Relaxed crystal structures

Cs2PbSe2 (P21/c), relaxed in r2SCAN+rVV10:
{"group": "P2_1/c", "cell": {"a": 10.143, "b": 8.978, "c": 9.359, "beta": 105.36}, "sites": [["Cs", "4e", 0.065, 0.2103, 0.0316], ["Cs", "4e", 0.319, 0.6581, 0.9685], ["Pb", "4e", 0.3614, 0.1216, 0.8677], ["Se", "4e", 0.1338, 0.5471, 0.2437], ["Se", "4e", 0.4218, 0.0441, 0.1787]]}

Sr3PbSe4 (Pm-3m), relaxed in r2SCAN+rVV10:
{"group": "Pm-3m", "cell": {"a": 6.217}, "sites": [["Pb", "1a", 0, 0, 0], ["Sr", "3c", 0, 0.5, 0.5], ["Se", "3d", 0.5, 0, 0], ["Se", "1b", 0.5, 0.5, 0.5]]}

Ba3PbSe4 (Pm-3m), relaxed in r2SCAN+rVV10:
{"group": "Pm-3m", "cell": {"a": 6.501}, "sites": [["Pb", "1a", 0, 0, 0], ["Ba", "3c", 0, 0.5, 0.5], ["Se", "3d", 0.5, 0, 0], ["Se", "1b", 0.5, 0.5, 0.5]]}

Sr3PbSe4 (I4/mmm), relaxed in r2SCAN+rVV10:
{"group": "I4/mmm", "cell": {"a": 6.216, "c": 12.453}, "sites": [["Pb", "2a", 0, 0, 0], ["Sr", "2b", 0, 0, 0.5], ["Sr", "4d", 0, 0.5, 0.25], ["Se", "4c", 0, 0.5, 0], ["Se", "4e", 0, 0, 0.25]]}

Ca3PbSe4 (I4/mmm), relaxed in r2SCAN+rVV10:
{"group": "I4/mmm", "cell": {"a": 5.977, "c": 11.964}, "sites": [["Pb", "2a", 0, 0, 0], ["Ca", "2b", 0, 0, 0.5], ["Ca", "4d", 0, 0.5, 0.25], ["Se", "4c", 0, 0.5, 0], ["Se", "4e", 0, 0, 0.256]]}

Sr3PbSe4 (I4/mmm), relaxed in r2SCAN+rVV10:
{"group": "I4/mmm", "cell": {"a": 6.213, "c": 24.897}, "sites": [["Pb", "4e", 0, 0, 0.1249], ["Sr", "4e", 0, 0, 0.3751], ["Sr", "4c", 0, 0.5, 0], ["Sr", "4d", 0, 0.5, 0.25], ["Se", "2a", 0, 0, 0], ["Se", "2b", 0, 0, 0.5], ["Se", "4e", 0, 0, 0.2499], ["Se", "8g", 0, 0.5, 0.1251]]}

Sr3PbSe4 (Cmcm), relaxed in r2SCAN+rVV10:
{"group": "Cmcm", "cell": {"a": 4.351, "b": 49.758, "c": 4.424}, "sites": [["Se", "4c", 0, 0.0323, 0.25], ["Sr", "4c", 0, 0.0924, 0.25], ["Se", "4c", 0, 0.1558, 0.25], ["Sr", "4c", 0, 0.2186, 0.25], ["Se", "4c", 0, 0.2814, 0.25], ["Sr", "4c", 0, 0.3442, 0.25], ["Se", "4c", 0, 0.4073, 0.25], ["Pb", "4c", 0, 0.4672, 0.25]]}

Sr3PbSe4 (P4/nmm), relaxed in r2SCAN+rVV10:
{"group": "P4/nmm", "origin": 2, "cell": {"a": 4.395, "c": 24.906}, "sites": [["Sr", "2c", 0.25, 0.25, 0.0628], ["Sr", "2c", 0.25, 0.25, 0.3143], ["Sr", "2c", 0.25, 0.25, 0.812], ["Pb", "2c", 0.25, 0.25, 0.5618], ["Se", "2c", 0.25, 0.25, 0.1883], ["Se", "2c", 0.25, 0.25, 0.4383], ["Se", "2c", 0.25, 0.25, 0.6864], ["Se", "2c", 0.25, 0.25, 0.9373]]}
